Relaxed point defects in CuSSr2F3 (P4/nmm)

Each is one defect in a periodic cell, named by the atoms that it adds and removes. Nearby atoms may have rearranged, and its site needn't be the most stable one. Unless it was free, the lattice is the bulk crystal's, which may come from another functional.

One interstitial F atom (Cu16F49S16Sr32, charge -1), loosely relaxed in r2SCAN:
113
Lattice="8.0158 8.0158 0 -8.0158 8.0158 0 0 0 14.3901" pbc="T T T"
Cu -0.991 0.994 0.005
Cu 1.023 3.004 0.007
Cu -0.992 5.017 0.005
Cu 3.005 4.972 0.037
Cu -1.013 9.01 0.005
Cu 3.006 9.021 0.003
Cu -5.01 9.053 0.037
Cu -3.029 11.02 0.007
Cu -1.012 13.032 0.006
Cu 3.006 13.023 0.003
S 0.995 0.998 1.347
S -3.007 5.006 1.342
S 0.993 5.011 1.346
S -2.999 9.015 1.347
S 1.003 9.02 1.341
S 5.009 9.021 1.342
S -2.998 13.026 1.347
S 1.003 13.023 1.342
Sr -1.057 3.005 2.775
Sr -5.01 6.957 2.774
Sr -1.001 7.013 2.84
Sr 7.014 7.013 2.84
Sr 3.004 7.07 2.773
Sr -0.943 11.02 2.773
Sr 3.005 11.021 2.811
Sr 3.004 3.004 3.004
F 0.855 3.004 4.158
F 3.005 5.155 4.157
F -5.01 8.87 4.16
F -2.859 11.019 4.156
F -1.004 5.01 4.263
F -3.005 7.01 4.261
F 1.001 7.015 4.262
F 5.01 7.014 4.262
F -1 9.016 4.262
F 3.006 9.033 4.266
F 7.012 9.016 4.263
F 1.018 11.021 4.265
F 4.994 11.021 4.264
F -1.002 13.024 4.263
F 3.006 13.009 4.266
F 1.001 15.027 4.262
F 3.008 3.009 5.636
Sr 1.088 1.089 5.713
Sr 1.089 4.921 5.713
Sr 4.92 4.92 5.714
Sr -2.989 5.024 5.725
Sr 0.986 9.001 5.724
Sr 5.026 9.001 5.725
Sr -3.092 9.103 5.713
Sr 0.985 13.04 5.724
F -0.995 1.003 7.188
F -0.995 5.008 7.188
F -7.012 7.02 7.187
F -3.008 7.02 7.187
F 1.003 7.006 7.188
F 5.007 7.006 7.188
F -1.008 9.018 7.188
F 3.006 9.026 7.197
F 1.011 11.021 7.197
F 5 11.021 7.196
F -1.01 13.022 7.188
F 3.005 13.016 7.196
F 0.904 3.005 7.279
F 3.004 5.108 7.281
F -5.01 8.919 7.279
F -2.908 11.019 7.28
Sr 3.006 3.006 8.566
Sr -1.003 7.012 8.637
Sr 7.013 7.013 8.637
Sr -1.034 3.007 8.684
Sr -5.008 6.982 8.684
Sr 3.005 7.044 8.685
Sr -0.972 11.02 8.685
Sr 3.007 11.021 8.665
F 1.004 3.005 10.123
F -1.008 5.016 10.132
F 3.006 5.007 10.124
F -3 7.008 10.131
F 0.995 7.02 10.131
F 5.015 7.019 10.13
F -5.01 9.02 10.123
F -0.996 9.01 10.132
F 3.005 9.034 10.147
F 7.008 9.012 10.131
F -3.009 11.021 10.123
F 1.018 11.02 10.146
F 4.993 11.022 10.146
F -0.996 13.031 10.131
F 3.006 13.008 10.147
F 0.996 15.023 10.129
Sr 1.009 1.008 11.569
Sr -3.003 5.014 11.59
Sr 1.009 5.003 11.569
Sr 5.002 5.003 11.569
Sr -3.014 9.024 11.569
Sr 0.999 9.013 11.593
Sr 5.013 9.013 11.591
Sr 0.999 13.03 11.591
S -1.006 3.006 13.03
S 3.005 3.005 13.016
S -5.01 7.014 13.038
S -1.003 7.013 13.021
S 3.006 7.011 13.037
S 7.014 7.013 13.021
S -1 11.021 13.03
S 3.006 11.022 13.031
Cu -7.021 7.029 14.386
Cu -2.999 7.029 14.387
Cu 0.993 6.997 14.385
Cu 5.017 6.997 14.386
Cu 1.005 11.022 14.373
Cu 5.007 11.022 14.373

One interstitial S atom (Cu16F48S17Sr32, charge -2), relaxed in r2SCAN:
113
Lattice="8.0158 8.0158 0 -8.0158 8.0158 0 0 0 14.3901" pbc="T T T"
Cu 1.018 3.005 0.004
Cu -0.994 5.023 -0.001
Cu 3.006 4.971 0.036
Cu 7.022 9.003 -0.001
Cu -5.01 9.053 0.034
Cu -3.022 11.021 0.004
Cu -1.01 13.039 -0.001
S 0.98 0.983 1.312
S -3.016 4.999 1.313
S 0.979 5.028 1.311
S -2.984 8.999 1.312
S 1.012 9.027 1.312
S 4.999 9.028 1.312
S -2.984 13.043 1.312
S 1.012 13.014 1.313
Sr -1.111 3.006 2.742
Sr -5.01 6.905 2.741
Sr 3.005 7.121 2.741
Sr -0.893 11.02 2.742
Sr -1.002 7.013 2.837
Sr 7.014 7.013 2.837
Sr 3.006 11.021 2.812
Sr 3.006 3.005 2.978
F 0.752 3.004 4.029
F 3.006 5.26 4.03
F -5.012 8.766 4.032
F -2.757 11.021 4.029
F -1.035 5.021 4.24
F -2.995 6.979 4.238
F 0.991 7.047 4.238
F 5.019 7.047 4.238
F -0.969 9.006 4.24
F 6.979 9.008 4.239
F -0.968 13.034 4.239
F 0.992 14.994 4.238
F 3.005 9.049 4.263
F 1.035 11.019 4.263
F 4.977 11.023 4.263
F 3.007 12.993 4.264
Sr 1.057 1.056 5.715
S 3.006 3.005 5.712
Sr -2.992 5.024 5.728
Sr 1.058 4.953 5.715
Sr 4.954 4.953 5.714
Sr 0.988 9.002 5.728
Sr 5.023 9.004 5.727
Sr -3.063 9.072 5.715
Sr 0.988 13.038 5.727
F -1.032 5.02 7.208
F -2.996 6.984 7.207
F 0.992 7.042 7.207
F 5.019 7.043 7.207
F -0.971 9.005 7.208
F 3.005 9.042 7.204
F 6.983 9.007 7.208
F 1.027 11.02 7.203
F 4.984 11.022 7.203
F -0.973 13.033 7.208
F 3.007 13 7.203
F 0.991 14.998 7.207
F 0.773 3.003 7.392
F 3.01 5.237 7.395
F -5.015 8.787 7.392
F -2.777 11.017 7.393
Sr 3.005 3.005 8.543
Sr -1.002 7.013 8.642
Sr 7.013 7.013 8.642
Sr -1.075 3.006 8.724
Sr -5.01 6.94 8.724
Sr 3.005 7.086 8.725
Sr -0.93 11.019 8.725
Sr 3.006 11.021 8.671
F 0.985 3.006 10.166
F -1.019 5.023 10.152
F 3.004 5.026 10.168
F -2.992 6.997 10.151
F 0.987 7.03 10.151
F 5.022 7.03 10.151
F -5.009 9 10.167
F -0.986 9.003 10.152
F 6.997 9.005 10.151
F 3.005 9.061 10.183
F -2.99 11.021 10.167
F 1.046 11.02 10.182
F 4.966 11.022 10.181
F -0.986 13.037 10.151
F 3.006 12.981 10.182
F 0.989 15.013 10.151
Sr 1.012 1.011 11.562
Sr -2.999 5.017 11.608
Sr 1.012 5 11.564
Sr 4.999 4.999 11.563
Sr -3.016 9.027 11.563
Sr 0.995 9.009 11.61
Sr 5.016 9.009 11.608
Sr 0.994 13.033 11.608
S -1.016 3.005 13.021
S 3.006 3.005 13.021
S -5.01 7.002 13.028
S -1.002 7.013 13.002
S 3.005 7.024 13.029
S 7.013 7.013 13.002
S -0.988 11.021 13.022
S 3.006 11.021 13.011
Cu 1.018 11.021 14.346
Cu 4.994 11.021 14.346
Cu -7.028 7.031 14.371
Cu -2.993 7.032 14.371
Cu 0.988 6.995 14.371
Cu 5.023 6.994 14.371
Cu -1.01 9.002 14.389
Cu 3.006 9.034 14.369
Cu 3.006 13.009 14.369

One interstitial Sr atom (Cu16F48S16Sr33, charge +2), loosely relaxed in r2SCAN:
113
Lattice="8.0158 8.0158 0 -8.0158 8.0158 0 0 0 14.3901" pbc="T T T"
Cu -1.021 4.995 0.001
Cu -0.98 9.031 0.001
Cu 3.007 9.034 0.002
Cu 6.993 9.031 0.001
Cu -0.982 13.011 0
Cu 3.006 13.008 0.001
S -3.009 9.013 1.349
S -3.011 5.004 1.356
S 1.004 5.011 1.351
S 5.007 5.012 1.351
S -7.011 9.014 1.35
S 1.008 9.022 1.356
S 5.004 9.021 1.356
S 1.007 13.02 1.356
Sr -5.009 11.019 2.468
Sr -1.002 7.013 2.704
Sr 7.012 7.013 2.705
Sr -1.019 3.005 2.775
Sr -5.009 6.996 2.773
Sr 3.006 7.03 2.775
Sr -0.986 11.021 2.775
Sr 3.007 11.021 2.78
F -3.005 3.006 4.248
F -5.009 5.011 4.248
F -1.04 5.024 4.226
F -2.992 6.975 4.225
F 0.987 7.052 4.224
F 5.023 7.052 4.225
F -0.964 9.003 4.227
F 3.005 9.016 4.249
F 6.975 9.004 4.227
F 1.001 11.02 4.248
F -0.963 13.038 4.227
F 0.988 14.99 4.225
F 1.039 3.006 4.322
F 3.005 4.976 4.328
F -5.011 9.052 4.326
F -3.046 11.021 4.321
Sr 0.808 0.808 5.705
Sr 3.006 3.006 5.712
Sr -3.045 4.97 5.713
Sr 0.809 5.204 5.706
Sr 5.201 5.202 5.704
Sr -2.814 8.825 5.706
Sr 1.041 9.055 5.713
Sr 4.97 9.056 5.712
Sr 1.041 12.986 5.712
F 1.048 3.005 7.142
F 3.007 4.959 7.147
F -5.013 9.066 7.145
F -3.053 11.021 7.142
F -3.005 3.005 7.198
F -5.01 5.01 7.198
F -1.036 5.018 7.213
F -2.999 6.98 7.213
F 0.993 7.046 7.213
F 5.017 7.047 7.212
F -0.969 9.008 7.214
F 3.006 9.016 7.199
F 6.98 9.009 7.213
F 1 11.021 7.198
F -0.969 13.033 7.214
F 0.993 14.995 7.212
Sr -1.019 3.006 8.695
Sr -5.01 6.996 8.695
Sr -1.002 7.013 8.736
Sr 3.004 7.029 8.694
Sr 7.013 7.014 8.736
Sr -0.986 11.019 8.694
Sr 3.006 11.021 8.685
Sr 3.006 3.006 8.924
F -1 1.007 10.139
F -3.005 3.005 10.124
F -5.011 5.01 10.125
F -1 5.004 10.139
F -7.009 7.015 10.138
F -3.011 7.016 10.138
F 1.007 7.01 10.138
F 5.004 7.01 10.138
F -1.004 9.022 10.14
F 3.006 9.015 10.125
F 1.001 11.02 10.123
F -1.004 13.019 10.139
F 0.977 3.005 10.172
F 3.006 5.033 10.175
F -5.011 8.993 10.173
F -2.982 11.021 10.172
Sr 0.976 0.977 11.627
Sr -3.015 5 11.589
Sr 0.977 5.033 11.626
Sr 5.035 5.034 11.628
Sr -2.981 8.993 11.626
Sr 1.011 9.026 11.589
Sr 5.001 9.026 11.59
Sr 1.011 13.014 11.59
S -1.023 3.005 13.031
S -5.01 6.995 13.026
S 3.006 7.032 13.026
S -0.981 11.021 13.031
S 3.006 11.021 13.026
S 3.005 3.006 13.085
S -1.002 7.012 13.059
S 7.013 7.012 13.058
Cu 0.929 3.006 14.34
Cu 3.006 5.082 14.348
Cu -5.01 8.947 14.347
Cu -2.933 11.022 14.34
Cu -3.021 6.983 14.37
Cu 1.016 7.04 14.372
Cu 4.996 7.041 14.372
Cu 1.022 11.021 14.38
Cu 4.991 11.021 14.381
Cu 1.016 15 14.371

One interstitial Cu atom (Cu17F48S16Sr32, charge +1), loosely relaxed in r2SCAN:
113
Lattice="8.0158 8.0158 0 -8.0158 8.0158 0 0 0 14.3901" pbc="T T T"
Cu -2.745 2.944 0.044
Cu -4.963 5.003 0.007
Cu -4.972 9.029 0.037
Cu -1.016 9.04 0.003
Cu 3.01 9.068 0.014
Cu -3.148 11.087 0.031
Cu -0.962 12.996 0.011
Cu 0.006 2.637 0.095
Cu 2.18 3.503 0.064
Cu -1.002 5.063 0.055
Cu 3.178 5.626 0.194
Cu 6.972 8.536 0.199
S 0.998 1.023 1.317
S 1.052 4.965 1.293
S -2.976 4.998 1.363
S -3 9.026 1.376
S 1.013 9.017 1.399
S 5.008 9.021 1.382
S -2.978 13.028 1.379
S 1.012 13.025 1.395
Sr -4.985 6.996 2.833
Sr -1.012 7.031 2.836
Sr -0.983 11.005 2.829
Sr 3.009 11.035 2.825
Sr -1.037 3.006 2.948
Sr 3.013 7.071 2.92
Sr -4.963 11.008 2.943
Sr -0.988 14.978 2.907
F 1.01 3.003 4.289
F -4.995 5.011 4.263
F -0.986 5.028 4.273
F 3.013 5.024 4.284
F -6.991 7.016 4.269
F -2.997 7.01 4.265
F 0.994 7.002 4.265
F 5.02 7.012 4.301
F -5.008 8.994 4.278
F -0.998 9.012 4.268
F 3.02 9.046 4.299
F 7.021 8.998 4.292
F -2.974 11.018 4.297
F 1.012 11.017 4.259
F 4.992 11.017 4.303
F -1 12.995 4.292
Sr -3.001 5.013 5.748
Sr -2.994 9.007 5.749
Sr 1.006 9.018 5.737
Sr 1.017 13.016 5.732
Sr 1.013 5.008 5.761
Sr -7.005 9.009 5.763
Sr 5.016 9.015 5.775
Sr -2.996 13.019 5.769
F -0.99 0.998 7.214
F -2.99 3.007 7.205
F 1.015 3 7.209
F -5.002 5.003 7.187
F -0.991 5 7.194
F 3.015 4.999 7.213
F -2.994 7.008 7.196
F 1.02 7.011 7.193
F 5.021 7.007 7.215
F -5 9.012 7.196
F -0.99 9.011 7.19
F 3.009 9.006 7.205
F -2.998 11.011 7.201
F 1.013 11.017 7.182
F -0.986 13.023 7.197
F 1.006 15.018 7.193
Sr -5.009 7.002 8.648
Sr -0.98 7.007 8.648
Sr -0.981 11.016 8.648
Sr -0.99 3.007 8.683
Sr 3.015 7.008 8.676
Sr -4.994 11.005 8.682
Sr 3.009 11.018 8.652
Sr -0.987 15.018 8.672
F 1.017 2.999 10.139
F -0.992 5.029 10.112
F 3.021 5.005 10.134
F -2.993 6.998 10.089
F 1.013 7.018 10.132
F 5.023 7.007 10.129
F -4.991 8.979 10.105
F -0.962 9.006 10.103
F 3.006 9.023 10.125
F 7.024 9.004 10.124
F -2.963 10.998 10.101
F 1.012 11.02 10.117
F 4.997 11.033 10.106
F -0.978 13.01 10.129
F 2.995 13.023 10.113
F 1.015 15.009 10.134
Sr -3.036 5.035 11.538
Sr -6.997 8.987 11.547
Sr -2.941 8.967 11.52
Sr 5.006 9.03 11.537
Sr -2.972 13.006 11.539
Sr 1.006 5.028 11.551
Sr 1.007 9.046 11.559
Sr 1.023 12.994 11.566
S -1.128 3.119 12.746
S -4.82 10.855 12.727
S 3.003 7.11 12.951
S -0.985 14.961 12.972
S -4.997 7.009 13.058
S -0.983 7.016 13.053
S -0.994 11.01 13.073
S 3.03 11.037 13.074
Cu -2.995 7.049 14.383
Cu 1.004 7.148 14.384
Cu 5.086 7.06 14.383
Cu 1.028 11.026 14.375
Cu 1.042 14.922 14.385

F in place of one S atom (Cu16F49S15Sr32, charge +1), loosely relaxed in r2SCAN:
112
Lattice="8.0158 8.0158 0 -8.0158 8.0158 0 0 0 14.3901" pbc="T T T"
Cu -1.018 5.099 0.015
Cu 3.024 5.107 0.014
Cu -1.006 9.017 0.01
Cu 3.011 9.018 0.01
Cu 1.001 11.027 0.001
Cu -1.029 12.92 0.013
Cu 3.033 12.922 0.013
S 1.002 9.037 1.346
S -3.004 5.003 1.356
S 1.005 5.072 1.401
S -2.983 9.008 1.424
S 4.99 9.005 1.424
S -3.009 13.018 1.354
S 1 13.012 1.428
F 1.022 1.416 2.04
Sr -0.906 2.939 2.791
Sr 2.914 2.944 2.79
Sr -5.013 7.029 2.803
Sr -0.998 7.003 2.845
Sr 3.001 7.005 2.843
Sr 7.013 7.023 2.804
Sr -1.02 11.014 2.846
Sr 3.027 11.016 2.845
F -2.967 2.989 4.243
F -5.002 5.025 4.249
F -0.985 4.984 4.241
F 2.991 4.988 4.245
F -7.014 7.02 4.221
F -3.016 7.003 4.249
F -3.042 11.008 4.244
F -1.011 13.04 4.249
F 1.003 3.021 4.343
F 1.002 7.018 4.275
F 5.02 7.003 4.25
F -5.013 8.989 4.27
F -1.003 9.013 4.27
F 3.008 9.014 4.271
F 7.022 8.986 4.263
F 1.003 11.023 4.259
Sr -2.988 4.992 5.702
Sr 1 5.012 5.738
Sr 4.994 4.994 5.705
Sr -7.015 9.013 5.726
Sr -3.012 9.011 5.717
Sr 1 9.024 5.729
Sr 5.022 9.013 5.715
Sr 1.001 13.032 5.705
F -2.997 2.999 7.188
F 1.002 2.998 7.216
F -5.006 5.012 7.175
F -1.003 5.002 7.197
F 3.006 5.002 7.198
F -3.009 7.004 7.183
F 1.002 7.02 7.196
F 5.012 7.006 7.183
F -5.011 9.012 7.199
F -1.009 9.018 7.188
F 3.013 9.019 7.185
F 7.016 9.012 7.199
F -3.017 11.015 7.19
F 1.002 11.034 7.181
F -1.006 13.028 7.177
F 1.002 15.021 7.189
Sr -5.012 7.011 8.65
Sr -1.008 7.008 8.637
Sr 3.01 7.01 8.638
Sr -1.008 11.028 8.63
Sr 3.011 11.028 8.63
Sr -1 15.029 8.649
Sr -0.996 2.997 8.658
Sr 2.997 2.996 8.662
F -3.004 3.014 10.124
F -5 5.011 10.124
F -1.011 5.004 10.128
F 3.013 5.005 10.129
F -3.011 7.002 10.124
F 1.001 7.022 10.097
F 5.014 7.002 10.124
F -5.012 9.01 10.143
F -0.993 9.02 10.093
F 2.995 9.02 10.091
F 7.015 9.012 10.143
F -3.009 11.03 10.125
F 1.001 11.012 10.088
F -1.013 13.028 10.125
F 1.002 15.028 10.134
F 1 3.001 10.153
Sr 1.001 5.044 11.514
Sr -2.972 9.015 11.504
Sr 1.003 9.019 11.545
Sr 4.971 9.017 11.501
Sr 1.003 12.988 11.5
Sr -3.006 5.007 11.568
Sr 5.007 5.008 11.57
Sr -7.013 9.013 11.605
S -0.996 7.025 12.996
S 2.998 7.027 12.995
S -0.993 11.01 13
S 2.995 11.011 13
S -0.967 2.97 13.125
S -5.048 7.044 13.128
S -5.043 10.985 13.125
S -0.965 15.06 13.127
Cu 1.004 3.444 14.199
Cu -4.558 9.013 14.189
Cu 6.566 9.014 14.188
Cu 1.002 14.571 14.184
Cu -2.911 6.978 14.385
Cu 4.916 6.981 14.382
Cu 1.002 7.063 14.38
Cu -2.927 11.041 14.374
Cu 4.93 11.041 14.376

F in place of one Sr atom (Cu16F49S16Sr31, charge -3), relaxed in r2SCAN:
112
Lattice="8.0158 8.0158 0 -8.0158 8.0158 0 0 0 14.3901" pbc="T T T"
Cu -2.966 7.026 0.023
Cu 0.997 7.033 0.012
Cu 4.946 7.017 0.037
Cu -1 9.084 0.047
Cu 3.002 9.08 0.047
Cu -2.941 11.035 0.027
Cu 4.944 11.028 0.031
Cu -0.926 13.031 0.042
Cu 2.931 13.03 0.042
Cu -0.995 5.07 0.057
Cu 2.991 5.066 0.063
S -3.013 5.03 1.436
S 5.009 5.028 1.44
S 0.996 5.115 1.417
S -2.982 9.037 1.446
S 0.997 9.054 1.407
S 0.999 1.014 1.485
S 4.975 9.036 1.45
S 1.001 12.975 1.452
Sr -1.006 3.04 2.769
Sr 2.992 3.039 2.769
Sr -5.037 7.014 2.811
Sr -0.996 7.04 2.825
Sr 2.982 7.041 2.828
Sr -0.991 15.028 2.811
Sr -0.984 11.061 2.859
Sr 2.971 11.06 2.86
F -1.03 1.035 4.242
F 0.99 3.059 4.234
F -5.003 9.05 4.244
F -3.001 3.029 4.278
F -5.026 5.038 4.306
F -0.993 5.029 4.273
F 2.977 5.031 4.273
F -3.009 7.045 4.278
F 0.992 7.035 4.307
F 4.997 7.046 4.278
F -1.007 9.037 4.302
F 2.994 9.037 4.302
F -3.03 11.045 4.279
F 0.993 11.041 4.333
F -1.002 13.053 4.307
F 0.992 15.034 4.276
Sr 0.993 1.053 5.68
Sr -2.989 5.042 5.728
Sr 0.993 5.033 5.746
Sr 4.974 5.044 5.727
Sr -3.022 9.046 5.769
Sr 0.995 9.01 5.757
Sr 5.005 9.047 5.769
Sr 0.996 13.061 5.875
F -0.998 1.039 7.131
F 0.991 3.039 7.138
F -4.909 5.045 7.128
F -7.023 7.151 7.1
F -5.037 9.055 7.132
F 0.993 10.94 7.138
F -1.116 13.069 7.128
F -3.038 3.04 7.208
F -1.006 5.052 7.2
F 2.988 5.05 7.201
F -3.013 7.048 7.211
F 0.991 7.028 7.235
F 4.993 7.048 7.21
F -1.01 9.052 7.235
F 2.995 9.054 7.238
F -2.989 11.058 7.205
Sr -1.007 3.005 8.693
Sr 2.998 3.005 8.689
Sr -5.135 6.998 8.715
Sr -1.037 7.047 8.712
Sr 3.021 7.047 8.712
Sr -0.915 11.172 8.723
Sr 2.906 11.171 8.722
F 1 13.027 8.719
Sr -0.893 15.02 8.714
F -4.764 9.035 9.924
F 6.76 9.035 9.925
F 0.998 3.192 9.971
F -1.006 9.057 10.144
F 2.991 9.054 10.146
F -3.044 3.083 10.156
F -1.023 5.043 10.166
F 3.013 5.045 10.166
F -2.987 6.996 10.173
F 0.993 7.001 10.172
F 4.976 7.003 10.17
F -7.016 7.232 10.202
F -2.983 11.105 10.157
F -4.885 5.065 10.259
F 0.994 10.957 10.295
F -1.138 13.088 10.255
Sr 0.997 13.215 11.405
Sr -3.08 9.052 11.532
Sr 5.069 9.052 11.532
Sr 0.997 4.903 11.594
Sr 0.993 9.005 11.634
Sr -2.971 5.035 11.654
Sr 4.963 5.04 11.653
S -1.034 3.078 13.142
S 3.031 3.08 13.143
S -4.972 6.983 13.131
S 6.959 6.986 13.136
S -1.002 7.068 13.078
S 2.992 7.066 13.077
S -1.01 11.038 13.066
S 3.009 11.033 13.067
Cu 0.997 2.35 13.987
Cu -7.02 7.634 14.01
Cu -4.825 9.018 14.325
Cu 6.814 9.02 14.329
Cu 1 11.097 14.369

F in place of one Cu atom (Cu15F49S16Sr32, charge -2), relaxed in r2SCAN:
112
Lattice="8.0158 8.0158 0 -8.0158 8.0158 0 0 0 14.3901" pbc="T T T"
Cu 0.973 7.078 0.045
Cu 5 7.056 0.044
Cu -0.977 9.018 0.019
Cu 0.974 10.958 0.045
Cu 5.001 10.979 0.044
Cu -1.003 5.06 0.074
Cu 2.942 5.421 0.12
Cu 3.003 9.018 0.069
Cu 2.943 12.616 0.119
Cu -1.003 12.975 0.073
S 0.911 1 1.43
S -2.955 4.922 1.436
S 5.061 5.098 1.436
S -2.913 9.019 1.382
S 1.027 9.018 1.426
S 4.992 9.018 1.422
S 0.951 5.143 1.463
S 0.951 12.894 1.463
Sr 2.998 3.005 2.636
Sr -5.017 7.016 2.636
Sr -0.998 3.013 2.8
Sr -1.01 7.03 2.831
Sr -1.01 11.006 2.83
Sr -0.998 15.022 2.799
Sr 2.994 7.032 2.865
Sr 2.994 11.005 2.866
F 1.02 3.014 4.238
F -6.995 7.005 4.238
F -3.044 7.012 4.243
F -5.015 9.018 4.179
F -3.044 11.026 4.244
F -5.018 5.029 4.252
F -1.01 5.012 4.307
F 2.998 4.992 4.252
F 0.994 7.041 4.344
F 5.014 7.029 4.314
F -0.994 9.019 4.323
F 2.997 9.018 4.347
F 6.995 9.017 4.286
F 0.994 10.996 4.343
F 5.013 11.007 4.314
F -1.009 13.024 4.308
Sr -3.022 5.02 5.697
Sr 0.999 5.003 5.701
Sr 4.994 5.001 5.697
Sr -7.004 9.018 5.658
Sr -3.035 9.018 5.674
Sr 1 13.032 5.701
Sr 0.983 9.019 5.787
Sr 5.018 9.019 5.756
F -5.022 9.018 7.104
F -0.987 1.002 7.196
F -3.018 3.02 7.21
F 0.987 3.007 7.175
F -1.014 5.017 7.19
F 2.997 5.027 7.175
F -3.01 7.012 7.18
F 0.989 6.999 7.232
F 4.999 7.001 7.21
F -1.035 9.019 7.218
F 3.004 9.018 7.234
F -3.011 11.024 7.181
F 0.988 11.038 7.233
F -1.014 13.019 7.191
F 2.998 13.008 7.175
F 0.989 15.029 7.175
Sr 3 3.023 8.636
Sr -5.013 6.997 8.636
Sr -1.016 3.034 8.667
Sr -1.023 7 8.696
Sr 2.997 7.003 8.696
Sr -1.024 11.035 8.697
Sr 2.996 11.033 8.696
Sr -1.014 15.003 8.668
F -5.048 9.018 9.87
F 6.945 9.019 10.048
F -3.015 3.02 10.134
F 0.993 3.05 10.107
F 2.997 5.008 10.126
F -3.034 6.997 10.141
F 0.995 7 10.138
F 5.003 7.002 10.133
F -0.984 9.018 10.096
F 3.001 9.018 10.108
F -3.035 11.041 10.142
F 0.993 11.035 10.138
F 2.998 13.028 10.126
F 0.995 14.986 10.107
F -1.017 5.01 10.155
F -1.016 13.027 10.155
Sr 0.961 1.001 11.464
Sr -3.017 9.018 11.586
Sr 0.997 9.017 11.588
Sr 5.005 9.018 11.589
Sr -3.042 5.008 11.652
Sr 1.024 5.008 11.661
Sr 4.973 5.014 11.653
Sr 1.024 13.027 11.66
F -5.068 9.021 12.436
S -0.979 7.018 13.029
S 3.02 7.152 12.984
S 3.019 10.884 12.984
S -0.979 11.016 13.029
S -1.002 3.021 13.063
S -1.003 15.013 13.062
S 3.012 3.493 13.37
S -5.005 6.529 13.367
Cu 1.067 2.651 14.216
Cu -6.955 7.36 14.218
Cu -2.963 7.096 14.367
Cu 6.975 9.017 14.361
Cu -2.961 10.941 14.369

F in place of one Cu atom (Cu15F49S16Sr32, charge -1, atomic moments summing to 0.9 μB), relaxed in r2SCAN:
112
Lattice="8.0158 8.0158 0 -8.0158 8.0158 0 0 0 14.3901" pbc="T T T"
Cu -0.998 5.011 0.037
Cu -3.015 7.009 0.006
Cu 5.014 7.075 0.047
Cu -0.973 9.018 0.014
Cu 2.994 9.017 0.019
Cu 6.986 9.017 0.012
Cu -3.015 11.026 0.005
Cu 5.014 10.96 0.047
Cu -0.998 13.025 0.036
Cu 2.965 5.397 0.093
Cu 0.947 7.075 0.053
Cu 0.947 10.961 0.052
Cu 2.966 12.64 0.092
S 0.924 1.002 1.343
S -2.929 9.018 1.32
S -2.977 4.939 1.403
S 0.961 5.084 1.415
S 5.039 5.079 1.402
S 1.032 9.018 1.422
S 4.972 9.017 1.42
S 0.961 12.952 1.415
Sr -5.016 7.039 2.674
Sr -5.014 10.997 2.674
Sr -0.994 2.992 2.812
Sr -1.021 7.03 2.817
Sr 7.021 7.028 2.812
Sr -1.021 11.007 2.816
Sr 3.002 7.031 2.868
Sr 3.002 11.005 2.868
F 1.024 3.006 4.231
F -5.017 5.031 4.235
F 3 4.989 4.236
F -6.993 7.013 4.231
F -3.039 7.016 4.231
F -5.013 9.018 4.184
F -3.038 11.021 4.231
F -1.007 5.01 4.277
F 0.99 7.028 4.298
F 5.014 7.026 4.293
F -1.001 9.019 4.292
F 3 9.018 4.326
F 7.003 9.017 4.287
F 0.99 11.009 4.298
F 5.013 11.01 4.293
F -1.007 13.025 4.278
Sr -3.017 5.021 5.702
Sr 1 5 5.704
Sr 4.999 5.001 5.701
Sr -7 9.017 5.683
Sr -3.029 9.018 5.686
Sr 1 13.036 5.705
Sr 0.983 9.018 5.762
Sr 5.019 9.018 5.755
F -5.016 9.018 7.138
F -0.985 1.002 7.2
F -3.006 3.017 7.207
F 0.996 3.005 7.182
F -1.01 5.013 7.19
F 3 5.022 7.179
F -3.012 7.015 7.184
F 0.988 7.004 7.213
F 5.01 7.003 7.208
F -1.031 9.019 7.204
F 3.002 9.018 7.216
F -3.013 11.023 7.184
F 0.987 11.033 7.213
F -1.01 13.024 7.191
F 3 13.014 7.179
F 0.997 15.03 7.183
Sr -0.998 3.017 8.678
Sr 2.999 3.016 8.655
Sr -5.014 7.004 8.655
Sr -1.023 7.008 8.685
Sr 2.999 7.013 8.679
Sr -1.023 11.029 8.686
Sr 2.999 11.024 8.679
Sr -0.996 15.02 8.678
F -5.018 9.018 9.965
F 1.006 3.028 10.145
F -1.01 5.011 10.143
F 3 5.024 10.129
F 0.995 7.012 10.136
F 5.005 7.012 10.134
F -0.999 9.019 10.11
F 3.002 9.018 10.134
F 6.991 9.018 10.097
F 0.995 11.024 10.135
F 5.005 11.024 10.135
F -1.01 13.027 10.143
F 3.001 13.012 10.129
F 1.009 15.007 10.145
F -3.028 6.996 10.156
F -3.03 11.041 10.154
Sr -3.019 4.996 11.618
Sr 1.001 5.018 11.615
Sr 4.997 5.023 11.618
Sr -7.011 9.018 11.577
Sr -3.03 9.019 11.602
Sr 0.974 9.019 11.574
Sr 5.029 9.018 11.575
Sr 1.002 13.016 11.616
F -5.027 9.019 12.641
S -0.988 7.008 13.039
S 6.991 7.008 13.049
S 2.998 7.142 13.016
S 2.999 10.893 13.016
S -0.988 11.029 13.038
S -1.025 3.011 13.051
S 3.001 3.501 13.285
S -5.015 6.52 13.283
Cu 1.007 2.946 14.364
Cu -7.009 7.072 14.365
